Relaxed surfaces of Ni4V9O27 (P-1)

Miller indices refer to the conventional cell with roughly a = 7.1 Å, b = 10.0 Å, c = 13.0 Å, alpha = 104.2°, beta = 84.9°, gamma = 102.7°. A slab's termination, or an adsorbate's site, needn't be the most stable one. Unless it was free, the lattice is the bulk crystal's, which may come from another functional.

A (100) slab (16 Ni, 108 O and 36 V atoms, net moment 28 μB), relaxed in r2SCAN+U with the first 88 atoms held:
160
Lattice="9.9329 0 0 -3.0229 12.582 0 0 0 28.9087" pbc="T T F"
Ni 3.345 2.877 9.632
Ni 0.786 4.312 9.716
Ni 5.621 7.108 9.651
Ni 3.086 8.542 9.732
Ni -2.076 11.348 9.69
Ni 5.948 1.506 9.759
Ni 8.184 5.745 9.798
Ni 0.528 9.977 9.817
O -0.797 4.222 10.711
O 1.475 8.417 10.736
O 6.68 0.01 10.799
O 4.166 1.461 10.78
O 4.33 4.163 10.85
O 6.442 5.662 10.785
O 1.287 5.8 10.836
O -1.221 9.871 10.815
O 3.565 9.981 10.828
O 8.994 1.605 10.85
O 1.804 3.083 10.95
O 4.057 7.246 10.943
O 6.614 8.344 10.912
O -1.014 12.58 10.897
O 6.702 2.937 11.13
O 6.408 11.378 11.059
O -0.94 7.138 11.164
O 1.314 11.324 11.165
V 3.392 0.238 11.691
V 8.474 2.829 11.663
V 5.686 4.414 11.68
V 0.791 7.104 11.679
V -1.976 8.668 11.744
V 3.13 11.336 11.687
V 1.713 2.919 12.631
V 3.979 7.098 12.626
V 6.279 11.318 12.672
O 5.252 0.325 13.002
O 2.579 1.45 13.044
O 0.015 2.87 12.995
O 7.59 4.602 12.978
O 4.845 5.62 13.022
O 2.256 7.031 13.028
O -0.047 8.735 12.955
O 7.154 9.8 13.09
O 4.531 11.221 13.063
O 7.756 1.768 13.322
O 5.133 3.19 13.295
O -0.225 11.54 13.341
O 0.124 0.083 13.383
O 2.401 4.254 13.43
O 0.098 5.958 13.357
O 7.441 7.37 13.363
O 4.697 8.388 13.407
O 2.339 10.119 13.39
V 6.008 1.671 13.713
V 8.307 5.892 13.759
V 0.641 10.071 13.754
V 4.33 4.322 14.641
V 1.985 0.17 14.694
V 9.157 1.653 14.698
V 1.563 5.886 14.706
V 6.601 8.575 14.705
V 3.813 10.161 14.722
O 1.04 1.665 15.22
O 3.294 5.851 15.221
O 5.878 1.611 15.326
O 5.584 10.053 15.255
O 8.23 5.743 15.442
O 0.55 9.907 15.435
O 3.368 0.41 15.488
O 5.673 4.646 15.473
O 1.066 7.189 15.549
O -1.976 8.826 15.535
O 3.292 11.384 15.535
O 8.63 0.397 15.586
O 8.722 3.009 15.557
O 3.575 3.119 15.57
O 0.879 4.573 15.649
O 5.845 7.328 15.6
O -1.812 11.528 15.605
O 3.151 8.768 15.674
Ni 1.826 3.013 16.568
Ni 4.102 7.244 16.587
Ni 6.339 11.484 16.626
Ni 4.429 1.642 16.695
Ni -0.732 4.448 16.652
Ni 6.666 5.881 16.734
Ni 1.567 8.678 16.669
Ni -0.991 10.113 16.753
O 6.747 0.526 5.983
O -0.57 4.304 6.129
O 2.253 8.872 6.066
O -0.991 6.976 6.238
O 6.535 3.235 6.283
O 9.343 1.445 6.405
O 1.835 5.679 6.446
O 1.173 11.369 6.376
O 6.719 8.827 6.594
V 7.544 1.693 6.703
V 0.022 5.615 6.782
V 2.437 10.201 6.903
O 4.247 10.552 6.884
O 2.381 1.186 7.283
V -1.826 8.008 7.403
O 4.649 5.451 7.488
V 5.521 9.638 7.618
V 0.5 12.425 7.642
V 0.617 1.513 7.674
V 5.874 4.04 7.653
V 2.938 5.734 7.782
O -0.728 8.905 8.185
O 7.337 1.595 8.352
O 4.82 0.34 8.482
O 0.451 2.98 8.472
O 7.143 4.544 8.529
O -0.156 5.639 8.499
O 4.973 2.929 8.582
O 2.598 7.105 8.647
O 7.295 7.088 8.596
O 2.095 9.849 8.559
O 6.489 10.499 8.576
O 0.295 0.343 8.741
O 4.699 8.487 8.653
O -0.351 11.383 8.674
O 2.458 4.417 8.783
O 5.082 0.066 17.646
O -0.104 8.573 17.602
O 2.704 1.606 17.71
O 7.588 4.503 17.732
O -0.244 5.884 17.738
O 5.797 2.494 17.808
O 0.258 3.141 17.826
O 4.992 5.901 17.789
O 7.314 10.061 17.803
O 0.556 0.067 17.903
O 2.51 7.351 17.886
O 5.145 8.445 17.855
O 1.903 10.011 17.911
O 4.949 11.395 18.032
O 3.083 4.083 18.2
V -0.584 7.256 18.603
V 1.854 0.565 18.742
V 6.413 8.949 18.732
V 1.737 11.477 18.711
V 6.765 3.352 18.767
O 7.638 7.538 18.897
V 4.181 4.981 18.981
O -0.027 11.804 19.101
O 8.039 2.438 19.501
V -0.083 2.788 19.482
V 2.332 7.374 19.603
V 4.743 11.296 19.682
O 5.569 4.163 19.792
O 0.519 7.311 19.939
O 1.181 1.62 20.009
O 2.944 11.544 19.98
O 3.344 6.012 20.146
O 5.752 9.754 20.102
O 0.102 4.117 20.318
O 2.924 8.684 20.256
O 5.54 12.463 20.401

A (100) slab (16 Ni, 108 O and 36 V atoms, net moment 28 μB), relaxed in r2SCAN+U with the first 44 atoms held:
160
Lattice="9.9329 0 0 -3.0229 12.582 0 0 0 28.9087" pbc="T T F"
O 6.747 0.526 5.995
O -0.57 4.304 6.142
O 2.253 8.872 6.079
O 6.535 3.235 6.295
O -0.991 6.976 6.251
O 9.343 1.445 6.418
O 1.173 11.369 6.389
O 1.835 5.679 6.459
O 6.719 8.827 6.606
V 7.544 1.693 6.715
V 0.022 5.615 6.795
V 2.437 10.201 6.915
O 4.247 10.552 6.896
O 2.381 1.186 7.296
V -1.826 8.008 7.416
O 4.649 5.451 7.501
V 5.521 9.638 7.63
V 0.617 1.513 7.686
V 5.874 4.04 7.666
V 0.5 12.425 7.655
V 2.938 5.734 7.795
O -0.728 8.905 8.198
O 7.337 1.595 8.365
O 4.82 0.34 8.494
O 0.451 2.98 8.485
O 7.143 4.544 8.542
O -0.156 5.639 8.512
O 4.973 2.929 8.595
O 7.295 7.088 8.609
O 2.095 9.849 8.572
O 6.489 10.499 8.589
O 2.598 7.105 8.66
O 4.699 8.487 8.665
O -0.351 11.383 8.687
O 0.295 0.343 8.753
O 2.458 4.417 8.796
Ni 3.345 2.877 9.645
Ni 0.786 4.312 9.729
Ni 5.621 7.108 9.663
Ni 3.086 8.542 9.745
Ni -2.076 11.348 9.702
Ni 5.948 1.506 9.772
Ni 8.184 5.745 9.81
Ni 0.528 9.977 9.829
O -0.818 4.192 10.697
O 1.418 8.398 10.74
O 3.685 12.528 10.72
O 4.135 1.439 10.753
O 4.33 4.142 10.848
O 6.427 5.643 10.791
O -1.239 9.819 10.763
O 3.573 9.924 10.816
O 9.006 1.58 10.881
O 1.812 3.036 10.946
O 1.255 5.769 10.874
O 4.061 7.228 10.933
O 6.598 8.318 10.911
O -0.998 12.522 10.932
O 6.442 11.45 11.15
O 6.698 2.902 11.187
O -0.959 7.123 11.169
O 1.327 11.288 11.174
V 3.406 0.213 11.706
V 8.497 2.819 11.676
V 5.679 4.398 11.69
V 0.776 7.101 11.694
V -1.98 8.642 11.728
V 3.147 11.322 11.663
V 1.729 2.914 12.634
V 3.983 7.084 12.622
V 6.284 11.316 12.742
O 5.289 0.296 12.899
O 2.57 1.435 13.049
O 0.036 2.884 13.004
O 7.606 4.586 13.028
O 4.849 5.612 13.006
O 2.263 7.031 13.01
O -0.075 8.729 12.96
O 7.148 9.77 13.079
O 4.521 11.217 13.051
O 5.095 3.166 13.287
O -0.238 11.53 13.35
O 7.795 1.764 13.36
O 2.44 4.244 13.43
O 0.072 5.951 13.414
O 7.424 7.296 13.375
O 4.709 8.375 13.408
O 2.339 10.101 13.417
O 0.102 0.092 13.499
V 6.026 1.662 13.626
V 0.633 10.066 13.747
V 8.304 5.864 13.831
V 1.931 0.189 14.708
V 4.285 4.293 14.655
V 1.597 5.893 14.739
V 6.507 8.552 14.68
V 9.159 1.687 14.777
V 3.794 10.185 14.758
O 5.876 1.514 15.217
O 3.346 5.858 15.219
O 5.585 10.057 15.243
O 1.045 1.699 15.273
O 5.686 4.584 15.413
O 0.528 9.939 15.433
O 3.344 0.411 15.45
O 1.135 7.25 15.535
O -2.029 8.752 15.469
O 3.306 11.452 15.524
O 8.741 3.106 15.57
O 8.247 5.707 15.572
O 5.79 7.302 15.602
O 3.588 3.123 15.655
O 1.012 4.632 15.712
O -1.827 11.542 15.654
O 8.648 0.492 15.752
O 3.168 8.856 15.781
Ni 4.477 1.507 16.613
Ni 6.538 5.789 16.637
Ni -1.079 9.988 16.578
Ni 1.882 3.076 16.717
Ni -0.757 4.479 16.721
Ni 4.08 7.307 16.661
Ni 1.529 8.698 16.708
Ni 6.391 11.554 16.785
O -0.187 8.507 17.538
O 2.037 12.532 17.632
O 2.764 1.592 17.753
O 5.811 2.387 17.751
O 0.153 3.223 17.79
O 7.41 4.513 17.821
O 4.897 5.849 17.767
O 7.33 10.039 17.797
O -0.313 5.849 17.894
O 2.499 7.38 17.92
O 5.172 8.406 17.946
O 0.615 0.069 18.034
O 1.736 9.952 18.07
O 4.967 11.409 18.108
O 2.902 4.115 18.201
V -0.6 7.283 18.672
V 6.667 3.302 18.77
V 6.439 8.972 18.793
V 1.703 11.472 18.805
V 1.897 0.645 18.852
V 4.064 4.967 18.965
O 7.658 7.607 19.063
O 0.026 11.956 19.343
O 8.007 2.458 19.54
V -0.165 2.882 19.503
V 2.35 7.439 19.637
O 5.377 4.049 19.752
V 4.757 11.316 19.757
O 1.159 1.796 20.014
O 0.545 7.44 19.971
O 2.95 11.552 20.024
O 3.298 6.019 20.158
O 5.797 9.799 20.158
O -0.03 4.222 20.325
O 3.027 8.71 20.289
O 5.536 12.494 20.475

A (100) slab with H added as an adsorbate (1 H, 16 Ni, 108 O and 36 V atoms, net moment 29 μB), relaxed in r2SCAN+U with the first 44 atoms held:
161
Lattice="9.9329 0 0 -3.0229 12.582 0 0 0 28.9087" pbc="T T F"
O 6.747 0.526 5.995
O -0.57 4.304 6.142
O 2.253 8.872 6.079
O 6.535 3.235 6.295
O -0.991 6.976 6.251
O 9.343 1.445 6.418
O 1.173 11.369 6.389
O 1.835 5.679 6.459
O 6.719 8.827 6.606
V 7.544 1.693 6.715
V 0.022 5.615 6.795
V 2.437 10.201 6.915
O 4.247 10.552 6.896
O 2.381 1.186 7.296
V -1.826 8.008 7.416
O 4.649 5.451 7.501
V 5.521 9.638 7.63
V 0.617 1.513 7.686
V 5.874 4.04 7.666
V 0.5 12.425 7.655
V 2.938 5.734 7.795
O -0.728 8.905 8.198
O 7.337 1.595 8.365
O 4.82 0.34 8.494
O 0.451 2.98 8.485
O 7.143 4.544 8.542
O -0.156 5.639 8.512
O 4.973 2.929 8.595
O 7.295 7.088 8.609
O 2.095 9.849 8.572
O 6.489 10.499 8.589
O 2.598 7.105 8.66
O 4.699 8.487 8.665
O -0.351 11.383 8.687
O 0.295 0.343 8.753
O 2.458 4.417 8.796
Ni 3.345 2.877 9.645
Ni 0.786 4.312 9.729
Ni 5.621 7.108 9.663
Ni 3.086 8.542 9.745
Ni -2.076 11.348 9.702
Ni 5.948 1.506 9.772
Ni 8.184 5.745 9.81
Ni 0.528 9.977 9.829
O -0.816 4.195 10.7
O 1.418 8.396 10.746
O 3.686 12.531 10.722
O 4.133 1.439 10.753
O 6.422 5.649 10.787
O -1.231 9.819 10.766
O 3.576 9.925 10.814
O 9.004 1.586 10.874
O 4.332 4.141 10.852
O 1.261 5.769 10.875
O 4.061 7.23 10.934
O 6.595 8.333 10.894
O -0.997 12.519 10.938
O 1.813 3.039 10.956
O 6.436 11.448 11.134
O 6.693 2.905 11.174
O -0.96 7.116 11.183
O 1.331 11.289 11.171
V 3.41 0.21 11.707
V 8.489 2.82 11.674
V 5.684 4.401 11.691
V 0.782 7.096 11.701
V -1.988 8.643 11.724
V 3.15 11.322 11.662
V 1.723 2.906 12.642
V 3.982 7.088 12.624
V 6.288 11.323 12.729
O 5.285 0.294 12.901
O 0.032 2.87 13.01
O 7.584 4.589 12.999
O 4.839 5.612 13.013
O 2.269 7.034 13.017
O -0.07 8.731 12.97
O 2.573 1.432 13.059
O 7.149 9.78 13.074
O 4.522 11.221 13.054
O 7.78 1.75 13.336
O 5.085 3.164 13.289
O 7.401 7.333 13.341
O 0.096 5.943 13.415
O 4.705 8.385 13.408
O 2.347 10.097 13.41
O -0.219 11.529 13.355
O 0.132 0.082 13.474
O 2.428 4.235 13.455
V 6.021 1.662 13.626
V 0.643 10.065 13.749
V 8.297 5.885 13.776
V 1.94 0.194 14.716
V 4.277 4.29 14.653
V 6.519 8.551 14.664
V 3.803 10.186 14.743
V 9.149 1.659 14.767
V 1.575 5.871 14.756
O 5.885 1.516 15.222
O 3.335 5.845 15.232
O 5.586 10.057 15.243
O 1.057 1.686 15.295
O 5.676 4.576 15.415
O 0.55 9.934 15.443
O 3.348 0.406 15.478
O 8.188 5.764 15.469
O -2.025 8.747 15.468
O 3.301 11.436 15.525
O 8.713 3.018 15.573
O 1.122 7.229 15.55
O 5.78 7.309 15.589
O -1.824 11.524 15.633
O 8.649 0.436 15.727
O 3.597 3.107 15.667
O 1.001 4.62 15.765
O 3.173 8.84 15.768
Ni 4.501 1.512 16.618
Ni 6.544 5.799 16.597
Ni -1.07 9.99 16.569
Ni 1.902 3.054 16.703
Ni -0.765 4.509 16.722
Ni 4.091 7.307 16.651
Ni 1.551 8.708 16.704
Ni 6.381 11.515 16.744
O -0.143 8.573 17.592
O 2.051 12.554 17.652
O 2.773 1.589 17.801
O 5.889 2.355 17.786
O 7.405 4.519 17.809
O 4.909 5.841 17.76
O 7.331 10.032 17.79
O 2.518 7.392 17.931
O 0.644 0.033 18.002
O 0.26 3.206 17.985
O -0.384 5.949 18.014
O 5.19 8.382 17.976
O 1.817 9.971 18.07
O 4.975 11.407 18.107
O 2.925 4.106 18.221
V 1.903 0.595 18.846
V 6.712 3.316 18.782
V -0.578 7.382 18.754
V 6.445 8.993 18.815
V 1.736 11.474 18.81
V 4.089 4.972 18.964
O 7.678 7.681 19.179
O 0.02 11.91 19.321
O 8.124 2.564 19.63
V -0.08 2.892 19.577
V 2.405 7.469 19.646
O 5.419 4.054 19.744
V 4.769 11.339 19.757
O 2.964 11.577 20.046
O 1.075 1.697 20.071
O 0.619 7.388 20.059
O 3.323 6.022 20.163
O 5.804 9.838 20.177
H 0.471 5.201 20.34
O 3.086 8.737 20.302
O 5.541 12.535 20.459
O 0.195 4.298 20.558

A (100) slab with H added as an adsorbate (1 H, 16 Ni, 108 O and 36 V atoms, net moment 29 μB), relaxed in r2SCAN+U with the first 44 atoms held:
161
Lattice="9.9329 0 0 -3.0229 12.582 0 0 0 28.9087" pbc="T T F"
O 6.747 0.526 5.995
O -0.57 4.304 6.142
O 2.253 8.872 6.079
O 6.535 3.235 6.295
O -0.991 6.976 6.251
O 9.343 1.445 6.418
O 1.173 11.369 6.389
O 1.835 5.679 6.459
O 6.719 8.827 6.606
V 7.544 1.693 6.715
V 0.022 5.615 6.795
V 2.437 10.201 6.915
O 4.247 10.552 6.896
O 2.381 1.186 7.296
V -1.826 8.008 7.416
O 4.649 5.451 7.501
V 5.521 9.638 7.63
V 0.617 1.513 7.686
V 5.874 4.04 7.666
V 0.5 12.425 7.655
V 2.938 5.734 7.795
O -0.728 8.905 8.198
O 7.337 1.595 8.365
O 4.82 0.34 8.494
O 0.451 2.98 8.485
O 7.143 4.544 8.542
O -0.156 5.639 8.512
O 4.973 2.929 8.595
O 7.295 7.088 8.609
O 2.095 9.849 8.572
O 6.489 10.499 8.589
O 2.598 7.105 8.66
O 4.699 8.487 8.665
O -0.351 11.383 8.687
O 0.295 0.343 8.753
O 2.458 4.417 8.796
Ni 3.345 2.877 9.645
Ni 0.786 4.312 9.729
Ni 5.621 7.108 9.663
Ni 3.086 8.542 9.745
Ni -2.076 11.348 9.702
Ni 5.948 1.506 9.772
Ni 8.184 5.745 9.81
Ni 0.528 9.977 9.829
O -0.818 4.191 10.699
O 1.419 8.4 10.739
O 3.68 12.527 10.72
O 4.132 1.436 10.755
O 6.426 5.643 10.79
O -1.235 9.82 10.76
O 3.573 9.921 10.821
O 9.001 1.579 10.886
O 1.807 3.027 10.943
O 4.329 4.14 10.851
O 1.26 5.77 10.867
O 4.06 7.222 10.929
O 6.598 8.322 10.905
O -0.997 12.516 10.94
O 6.696 2.901 11.186
O -0.955 7.128 11.162
O 1.327 11.288 11.182
O 6.449 11.456 11.155
V 3.407 0.212 11.712
V 8.494 2.82 11.679
V 5.679 4.397 11.692
V 0.778 7.1 11.689
V -1.979 8.643 11.723
V 3.149 11.32 11.665
V 1.724 2.904 12.631
V 3.985 7.087 12.618
V 6.287 11.315 12.747
O 5.289 0.305 12.909
O 0.031 2.879 13.009
O 7.593 4.581 13.022
O 4.849 5.615 13.008
O 2.265 7.03 13.003
O -0.068 8.732 12.971
O 4.525 11.221 13.042
O 2.566 1.429 13.057
O 7.16 9.769 13.072
O 5.092 3.168 13.292
O 7.787 1.765 13.372
O 2.441 4.233 13.417
O 0.061 5.934 13.385
O 7.427 7.295 13.365
O 4.718 8.388 13.384
O 2.339 10.114 13.428
O -0.237 11.527 13.374
O 0.099 0.09 13.517
V 6.019 1.669 13.641
V 8.299 5.859 13.82
V 0.634 10.063 13.771
V 1.925 0.19 14.723
V 4.275 4.312 14.658
V 1.579 5.877 14.72
V 6.519 8.554 14.673
V 9.154 1.689 14.788
V 3.808 10.148 14.751
O 5.862 1.526 15.239
O 3.34 5.855 15.218
O 5.614 10.063 15.219
O 1.036 1.701 15.286
O 5.679 4.583 15.418
O 3.336 0.426 15.47
O 1.091 7.204 15.5
O -2.019 8.75 15.465
O 0.53 9.932 15.462
O 8.734 3.11 15.575
O 8.235 5.711 15.561
O 5.791 7.307 15.594
O 3.334 11.426 15.58
O 3.564 3.142 15.663
O 0.992 4.618 15.709
O 3.244 8.849 15.708
O -1.829 11.547 15.679
O 8.643 0.499 15.775
Ni 4.444 1.576 16.617
Ni 6.531 5.797 16.632
Ni -1.095 9.978 16.597
Ni 1.86 3.101 16.719
Ni -0.769 4.495 16.716
Ni 4.075 7.305 16.654
Ni 1.519 8.694 16.726
Ni 6.381 11.554 16.796
H 2.661 12.05 16.761
O 2.136 12.509 17.499
O -0.286 8.521 17.635
O 2.748 1.615 17.777
O 5.774 2.391 17.808
O 0.132 3.242 17.809
O 7.383 4.51 17.82
O 4.892 5.858 17.774
O 7.299 10.038 17.812
O -0.366 5.862 17.896
O 2.493 7.426 17.933
O 5.147 8.418 17.95
O 0.617 0.063 18.075
O 4.944 11.432 18.142
O 2.89 4.135 18.221
O 1.682 10.065 18.2
V -0.647 7.285 18.711
V 6.645 3.328 18.798
V 6.416 8.963 18.806
V 1.875 0.693 18.884
V 1.689 11.526 18.894
V 4.052 4.996 18.978
O 7.594 7.6 19.122
O 0.068 12.047 19.416
V -0.193 2.931 19.518
O 7.99 2.489 19.579
V 2.328 7.462 19.647
O 5.368 4.086 19.779
V 4.761 11.309 19.791
O 1.134 1.832 20.032
O 0.538 7.432 19.993
O 2.928 11.603 20.079
O 3.292 6.05 20.168
O 5.774 9.806 20.181
O -0.052 4.273 20.335
O 2.986 8.745 20.306
O 5.544 12.486 20.505

A (100) slab with H added as an adsorbate (1 H, 16 Ni, 108 O and 36 V atoms, net moment 29 μB), relaxed in r2SCAN+U with the first 44 atoms held:
161
Lattice="9.9329 0 0 -3.0229 12.582 0 0 0 28.9087" pbc="T T F"
O 6.747 0.526 5.995
O -0.57 4.304 6.142
O 2.253 8.872 6.079
O 6.535 3.235 6.295
O -0.991 6.976 6.251
O 9.343 1.445 6.418
O 1.173 11.369 6.389
O 1.835 5.679 6.459
O 6.719 8.827 6.606
V 7.544 1.693 6.715
V 0.022 5.615 6.795
V 2.437 10.201 6.915
O 4.247 10.552 6.896
O 2.381 1.186 7.296
V -1.826 8.008 7.416
O 4.649 5.451 7.501
V 5.521 9.638 7.63
V 0.617 1.513 7.686
V 5.874 4.04 7.666
V 0.5 12.425 7.655
V 2.938 5.734 7.795
O -0.728 8.905 8.198
O 7.337 1.595 8.365
O 4.82 0.34 8.494
O 0.451 2.98 8.485
O 7.143 4.544 8.542
O -0.156 5.639 8.512
O 4.973 2.929 8.595
O 7.295 7.088 8.609
O 2.095 9.849 8.572
O 6.489 10.499 8.589
O 2.598 7.105 8.66
O 4.699 8.487 8.665
O -0.351 11.383 8.687
O 0.295 0.343 8.753
O 2.458 4.417 8.796
Ni 3.345 2.877 9.645
Ni 0.786 4.312 9.729
Ni 5.621 7.108 9.663
Ni 3.086 8.542 9.745
Ni -2.076 11.348 9.702
Ni 5.948 1.506 9.772
Ni 8.184 5.745 9.81
Ni 0.528 9.977 9.829
O -0.818 4.191 10.698
O 1.421 8.398 10.739
O 3.678 12.527 10.719
O 4.134 1.438 10.754
O 6.425 5.642 10.79
O -1.238 9.82 10.759
O 3.572 9.921 10.821
O 9.004 1.578 10.881
O 1.811 3.029 10.946
O 4.33 4.136 10.856
O 1.258 5.769 10.874
O 4.059 7.219 10.93
O 6.599 8.319 10.905
O -0.999 12.523 10.936
O 6.698 2.901 11.185
O -0.955 7.124 11.163
O 1.324 11.289 11.177
O 6.447 11.455 11.153
V 3.407 0.213 11.708
V 8.494 2.818 11.675
V 5.68 4.396 11.695
V 0.78 7.101 11.694
V -1.977 8.64 11.722
V 3.147 11.321 11.664
V 1.73 2.906 12.633
V 3.987 7.082 12.62
V 6.286 11.318 12.745
O 5.284 0.302 12.904
O 0.036 2.879 13.006
O 7.595 4.583 13.017
O 4.85 5.61 13.013
O 2.263 7.03 13.015
O -0.074 8.731 12.955
O 4.525 11.225 13.042
O 2.573 1.43 13.061
O 7.155 9.769 13.073
O 5.1 3.166 13.3
O 7.79 1.758 13.362
O 2.448 4.232 13.424
O 0.061 5.949 13.4
O 7.423 7.292 13.366
O 4.728 8.374 13.383
O 2.33 10.121 13.419
O -0.243 11.535 13.362
O 0.1 0.094 13.51
V 6.021 1.659 13.643
V 8.294 5.865 13.816
V 0.627 10.066 13.751
V 1.94 0.188 14.72
V 4.273 4.294 14.664
V 1.578 5.887 14.728
V 6.508 8.588 14.679
V 9.157 1.688 14.769
V 3.788 10.195 14.757
O 5.867 1.506 15.236
O 3.34 5.85 15.231
O 5.622 10.08 15.229
O 1.044 1.697 15.279
O 5.668 4.586 15.437
O 0.505 9.929 15.435
O 3.342 0.395 15.491
O 1.117 7.204 15.544
O -2.015 8.748 15.456
O 3.315 11.456 15.549
O 8.721 3.111 15.551
O 8.224 5.712 15.563
O 5.783 7.331 15.608
O 3.573 3.112 15.655
O 0.984 4.612 15.696
O 3.227 8.882 15.744
O -1.829 11.541 15.662
O 8.653 0.506 15.764
Ni 4.469 1.506 16.634
Ni 6.516 5.822 16.625
Ni 4.064 7.334 16.618
Ni -1.096 9.985 16.587
Ni 1.854 3.073 16.692
Ni -0.782 4.488 16.69
Ni 1.504 8.76 16.722
Ni 6.4 11.573 16.777
O -0.32 8.49 17.627
O 5.765 2.472 17.735
O 5.094 0.042 17.806
O 2.75 1.632 17.785
O 0.11 3.235 17.782
O 7.368 4.565 17.84
O 4.853 5.894 17.781
O 7.282 10.014 17.788
O -0.381 5.863 17.873
O 2.479 7.523 18.036
O 5.088 8.446 17.987
O 0.664 0.024 18.086
O 4.995 11.513 18.137
O 2.854 4.176 18.178
O 1.525 10.092 18.18
V -0.697 7.264 18.686
V 6.614 3.363 18.773
V 6.39 8.983 18.8
V 1.889 0.71 18.909
V 1.669 11.551 18.94
V 4.007 5.014 18.956
O 7.55 7.582 19.094
O 7.938 2.499 19.541
V -0.232 2.932 19.492
O 0.043 12.116 19.539
V 2.262 7.47 19.69
O 5.292 4.101 19.756
V 4.833 11.397 19.783
O 1.096 1.87 20.022
O 0.531 7.371 19.992
O 3.008 11.318 20.14
O 3.171 6.073 20.171
O 5.801 9.868 20.179
O -0.107 4.286 20.296
H 2.891 9.772 20.439
O 8.568 0.021 20.532
O 2.878 8.775 20.598

A (100) slab with H added as an adsorbate (1 H, 16 Ni, 108 O and 36 V atoms, net moment 29 μB), relaxed in r2SCAN+U with the first 44 atoms held:
161
Lattice="9.9329 0 0 -3.0229 12.582 0 0 0 28.9087" pbc="T T F"
O 6.747 0.526 5.995
O -0.57 4.304 6.142
O 2.253 8.872 6.079
O 6.535 3.235 6.295
O -0.991 6.976 6.251
O 9.343 1.445 6.418
O 1.173 11.369 6.389
O 1.835 5.679 6.459
O 6.719 8.827 6.606
V 7.544 1.693 6.715
V 0.022 5.615 6.795
V 2.437 10.201 6.915
O 4.247 10.552 6.896
O 2.381 1.186 7.296
V -1.826 8.008 7.416
O 4.649 5.451 7.501
V 5.521 9.638 7.63
V 0.617 1.513 7.686
V 5.874 4.04 7.666
V 0.5 12.425 7.655
V 2.938 5.734 7.795
O -0.728 8.905 8.198
O 7.337 1.595 8.365
O 4.82 0.34 8.494
O 0.451 2.98 8.485
O 7.143 4.544 8.542
O -0.156 5.639 8.512
O 4.973 2.929 8.595
O 7.295 7.088 8.609
O 2.095 9.849 8.572
O 6.489 10.499 8.589
O 2.598 7.105 8.66
O 4.699 8.487 8.665
O -0.351 11.383 8.687
O 0.295 0.343 8.753
O 2.458 4.417 8.796
Ni 3.345 2.877 9.645
Ni 0.786 4.312 9.729
Ni 5.621 7.108 9.663
Ni 3.086 8.542 9.745
Ni -2.076 11.348 9.702
Ni 5.948 1.506 9.772
Ni 8.184 5.745 9.81
Ni 0.528 9.977 9.829
O -0.815 4.196 10.699
O 1.418 8.396 10.744
O 3.684 12.532 10.727
O 4.135 1.439 10.752
O 6.423 5.649 10.785
O -1.234 9.819 10.767
O 3.576 9.926 10.815
O 9.004 1.586 10.868
O 4.332 4.14 10.855
O 1.26 5.77 10.872
O 4.065 7.234 10.939
O 6.594 8.331 10.897
O -0.997 12.521 10.935
O 1.813 3.038 10.954
O 6.432 11.444 11.132
O 6.695 2.907 11.169
O -0.962 7.118 11.182
O 1.33 11.288 11.173
V 3.41 0.21 11.704
V 8.488 2.819 11.669
V 5.685 4.401 11.69
V 0.778 7.095 11.698
V -1.99 8.645 11.727
V 3.15 11.321 11.666
V 1.727 2.909 12.639
V 3.987 7.09 12.627
V 6.285 11.321 12.727
O 5.283 0.295 12.905
O 0.034 2.868 13.005
O 7.586 4.592 13.001
O 4.845 5.614 13.012
O 2.274 7.035 13.011
O -0.073 8.732 12.965
O 2.577 1.433 13.055
O 7.144 9.78 13.078
O 4.517 11.22 13.061
O 7.781 1.751 13.33
O 5.096 3.165 13.291
O 2.433 4.24 13.444
O 0.096 5.95 13.407
O 7.398 7.336 13.354
O 4.709 8.385 13.423
O 2.344 10.098 13.411
O -0.226 11.531 13.351
O 0.133 0.074 13.47
V 6.023 1.66 13.63
V 0.638 10.067 13.742
V 8.299 5.884 13.784
V 1.948 0.205 14.713
V 4.284 4.293 14.657
V 1.583 5.877 14.741
V 6.514 8.546 14.67
V 3.797 10.178 14.748
V 9.153 1.678 14.754
O 5.892 1.512 15.228
O 3.343 5.85 15.228
O 1.064 1.691 15.275
O 5.576 10.063 15.26
O 5.678 4.581 15.426
O 0.538 9.937 15.433
O 3.363 0.404 15.463
O 8.72 3.04 15.541
O 8.198 5.76 15.474
O 1.115 7.236 15.541
O -2.035 8.767 15.476
O 3.294 11.421 15.544
O 5.788 7.314 15.614
O 8.647 0.459 15.728
O 3.604 3.101 15.652
O 1.018 4.629 15.733
O -1.825 11.545 15.651
O 3.158 8.822 15.761
Ni 4.51 1.513 16.624
Ni 6.562 5.787 16.614
Ni -1.075 10.008 16.566
Ni 1.907 3.056 16.707
Ni -0.728 4.505 16.739
Ni 4.082 7.294 16.657
Ni 1.528 8.682 16.682
Ni 6.381 11.552 16.723
O -0.168 8.575 17.565
O 2.046 12.548 17.689
O 2.772 1.552 17.764
O 5.909 2.336 17.809
O 7.436 4.506 17.817
O 4.944 5.877 17.79
O 7.283 10.051 17.785
O 0.284 3.198 17.89
O 2.499 7.367 17.924
O -0.369 5.978 18.014
O 5.159 8.455 17.974
O 1.799 9.967 18.001
O 0.592 0.039 18.051
O 3.007 4.073 18.183
O 4.929 11.598 18.179
V 1.896 0.606 18.846
V 6.753 3.301 18.792
V -0.591 7.396 18.755
V 6.431 9.008 18.807
V 1.687 11.431 18.787
V 4.126 4.955 18.967
O 7.628 7.713 19.162
O 0.01 11.865 19.305
V -0.001 2.938 19.552
V 2.375 7.408 19.641
O 8.124 2.511 19.655
O 5.461 4.051 19.754
V 4.713 11.361 19.767
O 0.593 7.529 20.031
O 2.966 11.429 20.045
O 1.211 1.71 20.073
O 3.304 5.966 20.153
O 5.746 9.961 20.158
H 8.214 1.035 20.307
O 3.114 8.655 20.275
O 0.23 4.277 20.364
O 8.354 0.115 20.66
